Relaxed structures from a DFT study of C on B's site beside C on N's site in free-standing monolayer h-BN

They can include metastable forms and reference structures, such as a clean host or a free molecule. Learned potentials proposed many of the starting structures, and made any amorphous part.

A slab (B80C2N80, charge +2), relaxed in r2SCAN+rVV10:
162
Lattice="22.4948 0 0 -11.2474 19.4811 0 0 0 16" pbc="T T F"
B 2.495 0.017 8.029
B 4.998 0.003 8.012
B 7.498 -0.001 7.988
B 9.996 0 7.971
B 12.499 0 7.972
B 14.997 -0.001 7.99
B 17.497 0.003 8.014
B 20.001 0.017 8.032
C 0 1.374 8.035
N 2.529 1.446 8.03
N 5.011 1.442 8.013
N 7.503 1.442 7.988
N 9.999 1.442 7.97
N 12.496 1.442 7.97
N 14.992 1.442 7.988
N 17.484 1.442 8.013
N 19.967 1.446 8.032
B 1.294 2.166 8.032
B 3.778 2.17 8.021
B 6.26 2.167 7.999
B 8.754 2.166 7.977
B 11.248 2.163 7.967
B 13.741 2.166 7.976
B 16.235 2.167 7.999
B 18.718 2.17 8.021
B 21.201 2.166 8.033
N -1.261 3.604 8.029
N 1.261 3.604 8.028
N 3.758 3.61 8.017
N 6.254 3.608 7.996
N 8.751 3.608 7.975
N 11.248 3.607 7.965
N 13.745 3.608 7.973
N 16.241 3.608 7.994
N 18.737 3.61 8.016
B 0 4.319 8.025
B 2.508 4.335 8.02
B 5.011 4.335 8.005
B 7.504 4.329 7.984
B 9.998 4.331 7.968
B 12.497 4.331 7.967
B 14.991 4.329 7.98
B 17.485 4.335 8.002
B 19.988 4.335 8.019
N -2.503 5.773 8.009
N 0 5.761 8.016
N 2.504 5.773 8.012
N 5.003 5.774 7.998
N 7.501 5.773 7.981
N 9.999 5.772 7.967
N 12.497 5.772 7.965
N 14.995 5.773 7.976
N 17.492 5.774 7.994
B -1.254 6.492 8.007
B 1.255 6.492 8.009
B 3.754 6.495 8.001
B 6.252 6.498 7.987
B 8.752 6.496 7.974
B 11.248 6.492 7.966
B 13.743 6.496 7.97
B 16.244 6.498 7.982
B 18.742 6.495 7.997
N -3.751 7.938 7.987
N -1.25 7.932 7.995
N 1.25 7.932 7.997
N 3.751 7.938 7.993
N 6.25 7.938 7.984
N 8.749 7.937 7.975
N 11.248 7.937 7.97
N 13.746 7.937 7.971
N 16.245 7.938 7.977
B -5.002 8.661 7.98
B -2.499 8.659 7.986
B 0 8.655 7.99
B 2.5 8.659 7.99
B 5.003 8.661 7.987
B 7.5 8.658 7.981
B 9.997 8.659 7.976
B 12.499 8.659 7.973
B 14.996 8.658 7.975
N -5 10.103 7.976
N -2.5 10.1 7.976
N 0 10.098 7.979
N 2.5 10.1 7.982
N 5 10.103 7.984
N 7.499 10.102 7.985
N 9.998 10.101 7.984
N 12.497 10.101 7.981
N 14.996 10.102 7.978
B -6.248 10.824 7.979
B -3.75 10.822 7.974
B -1.252 10.823 7.974
B 1.252 10.823 7.977
B 3.75 10.822 7.982
B 6.249 10.824 7.987
B 8.749 10.822 7.99
B 11.248 10.818 7.989
B 13.746 10.822 7.985
N -6.25 12.268 7.984
N -3.75 12.267 7.973
N -1.25 12.265 7.967
N 1.25 12.265 7.971
N 3.751 12.267 7.98
N 6.251 12.268 7.992
N 8.749 12.265 8.001
N 11.248 12.264 8.002
N 13.747 12.265 7.996
B -5.001 12.989 7.98
B -2.499 12.988 7.969
B 0 12.985 7.967
B 2.5 12.988 7.975
B 5.002 12.989 7.988
B 7.5 12.985 8.001
B 9.996 12.98 8.008
B 12.5 12.98 8.006
B 14.995 12.985 7.995
N -7.503 14.433 8.005
N -5.003 14.433 7.985
N -2.502 14.431 7.969
N 0 14.431 7.965
N 2.502 14.431 7.975
N 5.003 14.433 7.993
N 7.503 14.433 8.011
N 9.998 14.427 8.02
N 12.497 14.427 8.018
B 8.752 15.15 8.02
B 11.248 15.131 8.024
B 13.744 15.15 8.017
B -6.25 15.152 7.999
B -3.751 15.15 7.978
B -1.252 15.153 7.967
B 1.252 15.153 7.969
B 3.752 15.15 7.985
B 6.251 15.152 8.006
N -8.759 16.602 8.024
N -6.258 16.599 8.005
N -3.754 16.597 7.982
N -1.251 16.595 7.968
N 1.252 16.595 7.97
N 3.755 16.597 7.988
N 6.258 16.599 8.011
N 8.759 16.602 8.028
N 11.248 16.585 8.032
B -7.503 17.314 8.018
B -5.003 17.318 7.996
B -2.499 17.317 7.975
B 0 17.315 7.968
B 2.5 17.317 7.979
B 5.003 17.318 8.001
B 7.504 17.314 8.022
B 10.009 17.298 8.032
B 12.487 17.298 8.031
N -10.049 18.765 8.033
N -7.52 18.762 8.022
N -5.006 18.76 8
N -2.502 18.759 7.977
N 0 18.759 7.968
N 2.502 18.759 7.979
N 5.007 18.76 8.003
N 7.521 18.762 8.025
N 10.05 18.765 8.035
C 11.248 19.452 8.035

A slab (B80C2N80, charge +2, net moment 2 μB), relaxed in r2SCAN+rVV10:
162
Lattice="22.4948 0 0 -11.2474 19.4811 0 0 0 16" pbc="T T F"
B 2.499 0.019 7.99
B 4.998 0.003 7.994
B 7.498 0.001 7.999
B 9.999 -0.002 8.004
B 12.497 -0.002 8.004
B 14.998 0.001 7.998
B 17.498 0.003 7.991
B 19.997 0.019 7.987
C 0.001 1.374 7.99
N 2.53 1.447 7.993
N 5.012 1.443 7.996
N 7.504 1.442 8
N 9.999 1.442 8.005
N 12.496 1.442 8.006
N 14.992 1.442 8
N 17.483 1.443 7.993
N 19.965 1.447 7.99
B 1.301 2.171 7.994
B 3.781 2.174 7.996
B 6.263 2.166 7.999
B 8.753 2.164 8.004
B 11.248 2.166 8.007
B 13.743 2.164 8.005
B 16.232 2.166 7.999
B 18.715 2.174 7.994
B 21.194 2.171 7.993
N -1.262 3.605 7.997
N 1.263 3.604 7.998
N 3.759 3.61 7.999
N 6.255 3.609 8.001
N 8.752 3.608 8.007
N 11.248 3.607 8.011
N 13.744 3.608 8.009
N 16.24 3.609 8.003
N 18.736 3.61 7.998
B 0.001 4.323 8
B 2.512 4.336 8
B 5.011 4.335 8.001
B 7.505 4.333 8.005
B 10.001 4.329 8.011
B 12.495 4.329 8.013
B 14.991 4.333 8.008
B 17.485 4.335 8.002
B 19.984 4.336 8
N -2.504 5.774 8.004
N 0.001 5.761 8.004
N 2.505 5.774 8.003
N 5.004 5.775 8.003
N 7.501 5.773 8.007
N 9.999 5.773 8.013
N 12.497 5.773 8.016
N 14.994 5.773 8.012
N 17.492 5.775 8.007
B -3.754 6.499 8.007
B -1.252 6.491 8.006
B 1.253 6.491 8.005
B 3.755 6.499 8.004
B 6.255 6.496 8.005
B 8.75 6.494 8.01
B 11.248 6.496 8.015
B 13.746 6.494 8.015
B 16.241 6.496 8.011
N -3.75 7.938 8.011
N -1.249 7.933 8.01
N 1.25 7.933 8.008
N 3.751 7.938 8.006
N 6.251 7.939 8.005
N 8.749 7.937 8.009
N 11.248 7.937 8.014
N 13.747 7.937 8.015
N 16.245 7.939 8.013
B -4.999 8.66 8.013
B -2.501 8.657 8.013
B 0.001 8.658 8.012
B 2.502 8.657 8.008
B 5 8.66 8.005
B 7.5 8.661 8.005
B 10 8.657 8.009
B 12.496 8.657 8.013
B 14.996 8.66 8.014
N -4.999 10.103 8.014
N -2.499 10.101 8.016
N 0.001 10.099 8.016
N 2.5 10.101 8.011
N 5 10.103 8.005
N 7.499 10.102 8.002
N 9.998 10.1 8.004
N 12.497 10.1 8.008
N 14.997 10.102 8.012
B -6.25 10.823 8.011
B -3.749 10.825 8.015
B -1.248 10.822 8.017
B 1.249 10.822 8.014
B 3.75 10.825 8.008
B 6.251 10.823 8.002
B 8.747 10.82 8
B 11.248 10.82 8.003
B 13.749 10.82 8.007
N -6.25 12.268 8.008
N -3.75 12.267 8.015
N -1.25 12.266 8.018
N 1.251 12.266 8.016
N 3.751 12.267 8.008
N 6.251 12.268 7.999
N 8.748 12.264 7.995
N 11.248 12.264 7.996
N 13.747 12.264 8.001
B -7.499 12.987 8.002
B -4.999 12.988 8.01
B -2.501 12.987 8.016
B 0.001 12.989 8.017
B 2.502 12.987 8.011
B 5 12.988 8.002
B 7.5 12.987 7.994
B 9.998 12.978 7.992
B 12.498 12.978 7.995
N -7.503 14.433 7.997
N -5.002 14.433 8.006
N -2.501 14.431 8.013
N 0.001 14.431 8.015
N 2.502 14.431 8.009
N 5.003 14.433 7.999
N 7.504 14.433 7.99
N 9.998 14.426 7.986
N 12.497 14.426 7.989
B 8.75 15.147 7.986
B 11.248 15.128 7.985
B 13.746 15.147 7.991
B -6.252 15.152 7.999
B -3.751 15.153 8.007
B -1.249 15.151 8.012
B 1.25 15.151 8.011
B 3.752 15.153 8.003
B 6.253 15.152 7.993
N -8.759 16.601 7.988
N -6.258 16.599 7.996
N -3.754 16.597 8.003
N -1.251 16.595 8.008
N 1.252 16.595 8.007
N 3.755 16.597 8
N 6.259 16.599 7.991
N 8.76 16.601 7.983
N 11.248 16.583 7.982
B -7.503 17.315 7.991
B -5.001 17.317 7.998
B -2.502 17.316 8.004
B 0 17.317 8.007
B 2.503 17.316 8.003
B 5.002 17.317 7.995
B 7.504 17.315 7.986
B 10.01 17.292 7.982
B 12.486 17.292 7.985
N -10.052 18.764 7.986
N -7.521 18.763 7.991
N -5.006 18.761 7.997
N -2.501 18.759 8.002
N 0 18.759 8.004
N 2.502 18.759 8.001
N 5.007 18.761 7.994
N 7.522 18.763 7.987
N 10.052 18.764 7.984
C 11.248 19.44 7.987

A slab (B80C2N80), relaxed in r2SCAN+rVV10:
162
Lattice="22.4948 0 0 -11.2474 19.4811 0 0 0 16" pbc="T T F"
C 0 0.002 7.986
B 2.489 0.013 7.987
B 4.994 0 7.992
B 7.497 -0.001 7.999
B 9.998 -0.001 8.004
B 12.498 -0.001 8.004
B 14.999 -0.001 8.001
B 17.502 0 7.995
B 20.007 0.013 7.989
C 0 1.372 7.986
N 2.53 1.442 7.989
N 5.011 1.441 7.993
N 7.504 1.441 7.999
N 9.999 1.442 8.002
N 12.496 1.442 8.003
N 14.992 1.441 8
N 17.484 1.441 7.994
N 19.966 1.442 7.989
B 1.281 2.156 7.989
B 3.77 2.167 7.992
B 6.258 2.164 7.997
B 8.752 2.164 8.001
B 11.248 2.164 8.002
B 13.744 2.164 8.001
B 16.238 2.164 7.997
B 18.726 2.167 7.992
B 21.215 2.156 7.989
N -1.26 3.605 7.992
N 1.261 3.605 7.993
N 3.758 3.608 7.995
N 6.254 3.607 7.998
N 8.751 3.607 8
N 11.248 3.607 8.001
N 13.745 3.607 8
N 16.242 3.607 7.997
N 18.738 3.608 7.994
B 0 4.316 7.995
B 2.502 4.329 7.996
B 5.004 4.331 7.999
B 7.502 4.33 8
B 9.999 4.329 8.001
B 12.497 4.329 8
B 14.994 4.33 7.998
B 17.492 4.331 7.997
B 19.993 4.329 7.995
N -2.502 5.773 7.999
N 0 5.765 8
N 2.503 5.773 8.001
N 5.002 5.774 8.002
N 7.501 5.773 8.001
N 9.999 5.772 8
N 12.497 5.772 7.999
N 14.995 5.773 7.998
N 17.493 5.774 7.998
B -3.75 6.494 8
B -1.248 6.489 8.002
B 1.249 6.489 8.003
B 3.751 6.494 8.004
B 6.251 6.495 8.003
B 8.749 6.494 8.001
B 11.248 6.494 7.999
B 13.746 6.494 7.998
B 16.245 6.495 7.999
N -3.75 7.938 8.003
N -1.249 7.935 8.006
N 1.25 7.935 8.008
N 3.751 7.938 8.007
N 6.25 7.938 8.004
N 8.749 7.937 8
N 11.248 7.937 7.997
N 13.747 7.937 7.997
N 16.245 7.938 7.999
B -4.999 8.659 8.001
B -2.498 8.657 8.006
B 0 8.656 8.009
B 2.499 8.657 8.01
B 5 8.659 8.007
B 7.499 8.659 8.002
B 9.998 8.658 7.998
B 12.497 8.658 7.996
B 14.997 8.659 7.997
N -4.999 10.103 8.002
N -2.499 10.101 8.008
N 0 10.101 8.012
N 2.5 10.101 8.012
N 5 10.103 8.008
N 7.499 10.102 8.002
N 9.998 10.102 7.996
N 12.497 10.102 7.993
N 14.996 10.102 7.996
B -6.249 10.824 7.998
B -3.749 10.823 8.005
B -1.249 10.822 8.011
B 1.25 10.822 8.013
B 3.75 10.823 8.011
B 6.25 10.824 8.005
B 8.748 10.823 7.998
B 11.248 10.822 7.993
B 13.747 10.823 7.993
N -6.25 12.268 7.997
N -3.75 12.267 8.005
N -1.25 12.266 8.012
N 1.251 12.266 8.014
N 3.751 12.267 8.011
N 6.251 12.268 8.004
N 8.749 12.267 7.995
N 11.248 12.266 7.99
N 13.747 12.267 7.991
B -7.499 12.99 7.993
B -4.999 12.988 8
B -2.499 12.987 8.008
B 0 12.987 8.013
B 2.5 12.987 8.013
B 5 12.988 8.007
B 7.5 12.99 7.998
B 9.998 12.985 7.991
B 12.498 12.985 7.989
N -7.502 14.435 7.991
N -5.001 14.432 7.999
N -2.5 14.431 8.007
N 0 14.43 8.012
N 2.501 14.431 8.012
N 5.002 14.432 8.005
N 7.503 14.435 7.996
N 9.998 14.43 7.989
N 12.497 14.43 7.987
B 11.248 15.144 7.987
B -8.751 15.156 7.988
B -6.251 15.154 7.994
B -3.75 15.152 8.002
B -1.25 15.151 8.009
B 1.251 15.151 8.011
B 3.751 15.152 8.008
B 6.251 15.154 8
B 8.752 15.156 7.992
N -8.757 16.604 7.987
N -6.254 16.597 7.993
N -3.751 16.595 8.001
N -1.25 16.594 8.008
N 1.251 16.594 8.009
N 3.752 16.595 8.005
N 6.254 16.597 7.998
N 8.758 16.604 7.99
N 11.248 16.587 7.986
B -7.502 17.32 7.989
B -5.001 17.317 7.996
B -2.5 17.316 8.004
B 0 17.316 8.008
B 2.501 17.316 8.007
B 5.002 17.317 8.001
B 7.503 17.32 7.993
B 10.011 17.314 7.987
B 12.484 17.314 7.986
N -10.04 18.766 7.986
N -7.513 18.759 7.989
N -5.003 18.758 7.995
N -2.5 18.758 8.002
N 0 18.758 8.006
N 2.501 18.758 8.004
N 5.004 18.758 7.999
N 7.514 18.759 7.992
N 10.041 18.766 7.987

A slab (B80C2N80, charge +1, net moment 1 μB), relaxed in r2SCAN+rVV10:
162
Lattice="22.4948 0 0 -11.2474 19.4811 0 0 0 16" pbc="T T F"
B 2.498 0.019 7.983
B 4.999 0.003 7.996
B 7.499 0 8.009
B 9.998 0 8.017
B 12.497 0 8.017
B 14.996 0 8.01
B 17.497 0.003 7.998
B 19.997 0.019 7.985
C 0 1.374 7.978
N 2.53 1.447 7.982
N 5.012 1.443 7.995
N 7.504 1.442 8.009
N 9.999 1.442 8.017
N 12.496 1.442 8.017
N 14.992 1.442 8.011
N 17.484 1.443 7.999
N 19.966 1.447 7.986
B 1.299 2.17 7.98
B 3.781 2.173 7.99
B 6.263 2.168 8.003
B 8.754 2.166 8.014
B 11.248 2.165 8.018
B 13.741 2.166 8.015
B 16.232 2.168 8.007
B 18.715 2.173 7.994
B 21.196 2.17 7.983
N -1.262 3.604 7.989
N 1.262 3.604 7.986
N 3.759 3.61 7.994
N 6.255 3.609 8.005
N 8.751 3.608 8.015
N 11.248 3.607 8.019
N 13.744 3.608 8.017
N 16.241 3.609 8.01
N 18.736 3.61 7.999
B 0 4.322 7.991
B 2.511 4.336 7.993
B 5.012 4.336 8.002
B 7.506 4.332 8.011
B 10 4.33 8.018
B 12.496 4.33 8.019
B 14.99 4.332 8.015
B 17.484 4.336 8.007
B 19.984 4.336 7.997
N -2.504 5.773 8.005
N 0 5.761 8
N 2.505 5.773 8.001
N 5.004 5.774 8.007
N 7.501 5.773 8.014
N 9.999 5.772 8.019
N 12.497 5.772 8.02
N 14.994 5.773 8.018
N 17.492 5.774 8.012
B -1.253 6.492 8.006
B 1.254 6.492 8.003
B 3.755 6.497 8.007
B 6.254 6.497 8.012
B 8.751 6.495 8.017
B 11.248 6.494 8.02
B 13.744 6.495 8.02
B 16.241 6.497 8.017
B 18.74 6.497 8.011
N -3.751 7.938 8.016
N -1.25 7.932 8.012
N 1.25 7.932 8.011
N 3.752 7.938 8.012
N 6.251 7.938 8.015
N 8.749 7.937 8.018
N 11.248 7.937 8.02
N 13.746 7.937 8.02
N 16.245 7.938 8.019
B -5.002 8.66 8.019
B -2.501 8.658 8.016
B 0 8.657 8.014
B 2.501 8.658 8.014
B 5.002 8.66 8.015
B 7.501 8.658 8.017
B 9.998 8.657 8.018
B 12.497 8.657 8.019
B 14.995 8.658 8.02
N -5 10.102 8.02
N -2.5 10.1 8.02
N 0 10.099 8.019
N 2.501 10.1 8.018
N 5.001 10.102 8.017
N 7.5 10.102 8.016
N 9.998 10.101 8.016
N 12.497 10.101 8.017
N 14.996 10.102 8.019
B -6.249 10.823 8.019
B -3.75 10.823 8.02
B -1.25 10.822 8.021
B 1.251 10.822 8.02
B 3.751 10.823 8.018
B 6.25 10.823 8.016
B 8.749 10.819 8.014
B 11.248 10.817 8.014
B 13.747 10.819 8.016
N -6.251 12.268 8.016
N -3.751 12.267 8.02
N -1.25 12.265 8.022
N 1.251 12.265 8.021
N 3.751 12.267 8.018
N 6.251 12.268 8.014
N 8.749 12.265 8.01
N 11.248 12.264 8.009
N 13.747 12.265 8.011
B -7.499 12.985 8.011
B -5 12.988 8.017
B -2.5 12.987 8.021
B 0 12.987 8.022
B 2.501 12.987 8.02
B 5.001 12.988 8.015
B 7.5 12.985 8.009
B 9.997 12.978 8.005
B 12.499 12.978 8.006
N -7.503 14.433 8.005
N -5.003 14.433 8.014
N -2.502 14.432 8.02
N 0 14.431 8.022
N 2.502 14.432 8.019
N 5.004 14.433 8.012
N 7.504 14.433 8.004
N 9.998 14.427 7.998
N 12.497 14.427 7.999
B 8.751 15.147 7.997
B 11.248 15.128 7.994
B 13.745 15.147 7.998
B -6.25 15.151 8.007
B -3.75 15.152 8.016
B -1.25 15.152 8.021
B 1.251 15.152 8.02
B 3.751 15.152 8.015
B 6.251 15.151 8.006
N -8.759 16.601 7.991
N -6.258 16.599 8.002
N -3.754 16.597 8.013
N -1.251 16.596 8.019
N 1.252 16.595 8.019
N 3.755 16.597 8.012
N 6.259 16.599 8.001
N 8.76 16.601 7.991
N 11.248 16.584 7.987
B -7.502 17.315 7.994
B -5 17.317 8.006
B -2.5 17.317 8.016
B 0 17.316 8.019
B 2.5 17.317 8.016
B 5.001 17.317 8.006
B 7.503 17.315 7.994
B 10.009 17.294 7.986
B 12.487 17.294 7.986
N -10.051 18.764 7.981
N -7.521 18.763 7.99
N -5.006 18.761 8.003
N -2.502 18.759 8.014
N 0 18.759 8.018
N 2.502 18.759 8.015
N 5.007 18.761 8.004
N 7.521 18.763 7.991
N 10.051 18.764 7.982
C 11.248 19.444 7.979

A slab (B80C2N80, charge +2), relaxed in HSE06:
162
Lattice="22.4557 0 0 -11.2278 19.4472 0 0 0 16" pbc="T T F"
B 2.493 0.018 0.032
B 4.991 0.004 0.025
B 7.486 -0.001 0.015
B 9.979 0 0.007
B 12.477 0 0.008
B 14.97 -0.001 0.015
B 17.465 0.004 0.026
B 19.963 0.017 0.033
C 0 1.371 0.034
N 2.525 1.444 0.033
N 5.003 1.44 0.025
N 7.49 1.44 0.014
N 9.982 1.439 0.006
N 12.474 1.439 0.006
N 14.966 1.44 0.014
N 17.453 1.44 0.025
N 19.931 1.444 0.033
B 1.299 2.167 0.034
B 3.775 2.167 0.029
B 6.252 2.164 0.019
B 8.74 2.162 0.009
B 11.228 2.16 0.005
B 13.716 2.162 0.008
B 16.204 2.164 0.018
B 18.681 2.167 0.029
B 21.157 2.168 0.034
N -1.26 3.597 0.033
N 1.26 3.597 0.033
N 3.752 3.604 0.027
N 6.244 3.602 0.017
N 8.736 3.601 0.008
N 11.228 3.601 0.003
N 13.72 3.601 0.007
N 16.212 3.602 0.016
N 18.704 3.604 0.027
B 0 4.314 0.031
B 2.507 4.33 0.029
B 5.004 4.329 0.021
B 7.493 4.323 0.011
B 9.981 4.323 0.004
B 12.474 4.323 0.004
B 14.963 4.323 0.01
B 17.452 4.329 0.02
B 19.949 4.33 0.028
N 0 5.749 0.027
N -2.5 5.763 0.024
N 2.5 5.763 0.026
N 4.995 5.764 0.019
N 7.488 5.763 0.01
N 9.981 5.762 0.004
N 12.475 5.762 0.003
N 14.968 5.763 0.008
N 17.461 5.764 0.017
B -1.253 6.481 0.023
B 1.254 6.482 0.024
B 3.749 6.485 0.021
B 6.243 6.487 0.014
B 8.737 6.484 0.007
B 11.228 6.481 0.003
B 13.719 6.484 0.005
B 16.213 6.487 0.011
B 18.707 6.485 0.019
N -3.745 7.923 0.015
N -1.248 7.917 0.018
N 1.248 7.917 0.019
N 3.745 7.923 0.017
N 6.24 7.924 0.013
N 8.734 7.923 0.008
N 11.228 7.923 0.005
N 13.722 7.923 0.006
N 16.216 7.924 0.009
B -2.496 8.644 0.015
B 0 8.64 0.017
B 2.497 8.644 0.017
B 4.995 8.646 0.014
B 7.487 8.642 0.011
B 9.98 8.642 0.008
B 12.476 8.642 0.006
B 14.969 8.642 0.008
B 17.461 8.646 0.011
N -4.992 10.085 0.01
N -2.496 10.082 0.011
N 0 10.08 0.012
N 2.496 10.082 0.014
N 4.992 10.084 0.014
N 7.486 10.084 0.013
N 9.981 10.083 0.011
N 12.475 10.083 0.01
N 14.97 10.084 0.01
B -6.238 10.804 0.011
B -3.744 10.803 0.01
B -1.25 10.804 0.01
B 1.25 10.804 0.011
B 3.744 10.803 0.013
B 6.239 10.804 0.014
B 8.734 10.801 0.014
B 11.228 10.798 0.013
B 13.722 10.801 0.012
N -6.24 12.246 0.013
N -3.744 12.245 0.009
N -1.248 12.243 0.008
N 1.248 12.243 0.009
N 3.744 12.245 0.013
N 6.24 12.246 0.017
N 8.733 12.243 0.019
N 11.228 12.242 0.019
N 13.723 12.243 0.017
B -4.993 12.965 0.012
B -2.495 12.965 0.008
B 0 12.962 0.008
B 2.496 12.965 0.011
B 4.993 12.965 0.016
B 7.487 12.961 0.02
B 9.978 12.955 0.022
B 12.478 12.955 0.02
B 14.969 12.961 0.017
N -7.49 14.408 0.021
N -4.995 14.408 0.014
N -2.498 14.406 0.008
N 0 14.405 0.007
N 2.498 14.406 0.01
N 4.995 14.407 0.018
N 7.49 14.408 0.024
N 9.981 14.401 0.027
N 12.475 14.401 0.026
B -6.24 15.124 0.019
B -3.745 15.124 0.012
B -1.25 15.126 0.007
B 1.25 15.126 0.008
B 3.745 15.124 0.014
B 6.24 15.124 0.022
B 8.736 15.12 0.028
B 11.228 15.1 0.028
B 13.72 15.12 0.026
N -8.744 16.572 0.029
N -6.248 16.57 0.022
N -3.748 16.568 0.013
N -1.249 16.566 0.007
N 1.25 16.566 0.008
N 3.749 16.568 0.015
N 6.248 16.57 0.024
N 8.744 16.572 0.031
N 11.228 16.555 0.032
B -7.49 17.283 0.027
B -4.993 17.288 0.018
B -2.495 17.287 0.01
B 0 17.285 0.007
B 2.495 17.287 0.011
B 4.994 17.287 0.02
B 7.49 17.282 0.029
B 9.99 17.263 0.033
B 12.465 17.263 0.032
N -10.036 18.732 0.034
N -7.509 18.731 0.029
N -4.999 18.728 0.02
N -2.498 18.727 0.01
N 0 18.726 0.007
N 2.498 18.727 0.011
N 4.999 18.728 0.021
N 7.51 18.731 0.03
N 10.036 18.732 0.034
C 11.228 19.405 0.034

A slab (B80C2N80, charge +1, net moment 1 μB), relaxed in HSE06:
162
Lattice="22.4557 0 0 -11.2278 19.4472 0 0 0 16" pbc="T T F"
B 2.497 0.02 15.989
B 4.991 0.004 15.991
B 7.487 0.001 15.993
B 9.981 0 15.993
B 12.475 0 15.992
B 14.969 0.001 15.991
B 17.465 0.004 15.989
B 19.959 0.02 15.988
C 0 1.371 15.988
N 2.527 1.445 15.989
N 5.003 1.44 15.991
N 7.491 1.44 15.993
N 9.982 1.439 15.993
N 12.474 1.439 15.993
N 14.965 1.44 15.991
N 17.452 1.44 15.99
N 19.929 1.445 15.988
B 1.307 2.173 15.989
B 3.778 2.172 15.99
B 6.254 2.165 15.992
B 8.739 2.162 15.993
B 11.228 2.161 15.993
B 13.716 2.162 15.992
B 16.202 2.165 15.991
B 18.678 2.172 15.989
B 21.149 2.173 15.988
N -1.261 3.597 15.989
N 1.261 3.597 15.989
N 3.753 3.604 15.99
N 6.245 3.602 15.992
N 8.736 3.601 15.993
N 11.228 3.601 15.994
N 13.72 3.601 15.993
N 16.211 3.602 15.991
N 18.703 3.604 15.99
B 0 4.318 15.989
B 2.51 4.331 15.99
B 5.005 4.329 15.991
B 7.494 4.325 15.993
B 9.983 4.323 15.994
B 12.473 4.323 15.994
B 14.962 4.325 15.992
B 17.451 4.329 15.991
B 19.945 4.331 15.989
N 0 5.75 15.989
N -2.5 5.763 15.99
N 2.501 5.763 15.99
N 4.995 5.764 15.991
N 7.489 5.763 15.993
N 9.982 5.762 15.994
N 12.474 5.762 15.994
N 14.967 5.763 15.993
N 17.461 5.764 15.991
B -1.251 6.482 15.989
B 1.251 6.482 15.989
B 3.75 6.487 15.99
B 6.244 6.486 15.992
B 8.736 6.483 15.993
B 11.228 6.482 15.994
B 13.72 6.483 15.993
B 16.212 6.486 15.992
B 18.706 6.487 15.99
N -3.745 7.924 15.991
N -1.248 7.918 15.99
N 1.248 7.918 15.989
N 3.745 7.924 15.99
N 6.24 7.924 15.992
N 8.734 7.923 15.993
N 11.228 7.922 15.994
N 13.722 7.923 15.993
N 16.216 7.924 15.992
B -4.993 8.645 15.992
B -2.497 8.643 15.99
B 0 8.642 15.99
B 2.497 8.643 15.99
B 4.994 8.645 15.991
B 7.488 8.643 15.992
B 9.981 8.641 15.993
B 12.475 8.641 15.993
B 14.968 8.643 15.993
N -4.992 10.085 15.992
N -2.496 10.083 15.99
N 0 10.081 15.99
N 2.496 10.083 15.99
N 4.992 10.085 15.991
N 7.486 10.084 15.992
N 9.981 10.082 15.993
N 12.475 10.082 15.993
N 14.97 10.084 15.993
B -6.239 10.803 15.992
B -3.744 10.804 15.991
B -1.248 10.804 15.99
B 1.248 10.804 15.99
B 3.744 10.804 15.99
B 6.239 10.803 15.991
B 8.733 10.799 15.992
B 11.228 10.797 15.992
B 13.723 10.799 15.993
N -6.24 12.246 15.992
N -3.745 12.246 15.992
N -1.248 12.244 15.991
N 1.248 12.244 15.99
N 3.745 12.246 15.99
N 6.24 12.246 15.991
N 8.733 12.242 15.991
N 11.228 12.241 15.992
N 13.723 12.242 15.992
B -4.991 12.964 15.992
B -2.496 12.965 15.991
B 0 12.965 15.991
B 2.496 12.965 15.99
B 4.992 12.964 15.99
B 7.486 12.961 15.991
B 9.98 12.952 15.991
B 12.476 12.952 15.991
B 14.97 12.961 15.992
N -7.49 14.408 15.992
N -4.995 14.408 15.992
N -2.498 14.407 15.992
N 0 14.406 15.991
N 2.498 14.407 15.99
N 4.995 14.408 15.99
N 7.491 14.408 15.99
N 9.981 14.4 15.99
N 12.475 14.4 15.991
B -6.24 15.124 15.992
B -3.744 15.126 15.992
B -1.248 15.126 15.992
B 1.248 15.126 15.991
B 3.744 15.126 15.99
B 6.24 15.124 15.99
B 8.735 15.117 15.989
B 11.228 15.097 15.99
B 13.721 15.117 15.991
N -8.745 16.571 15.99
N -6.248 16.571 15.992
N -3.748 16.568 15.992
N -1.249 16.567 15.992
N 1.249 16.567 15.991
N 3.749 16.568 15.991
N 6.249 16.571 15.99
N 8.745 16.571 15.989
N 11.228 16.553 15.988
B -7.489 17.284 15.991
B -4.992 17.287 15.992
B -2.496 17.286 15.993
B 0 17.286 15.992
B 2.496 17.286 15.991
B 4.992 17.287 15.99
B 7.489 17.284 15.989
B 9.991 17.257 15.988
B 12.465 17.257 15.988
N -10.039 18.731 15.988
N -7.51 18.731 15.99
N -4.999 18.728 15.992
N -2.498 18.727 15.993
N 0 18.726 15.993
N 2.498 18.727 15.992
N 4.999 18.728 15.99
N 7.51 18.731 15.989
N 10.039 18.731 15.987
C 11.228 19.392 15.987
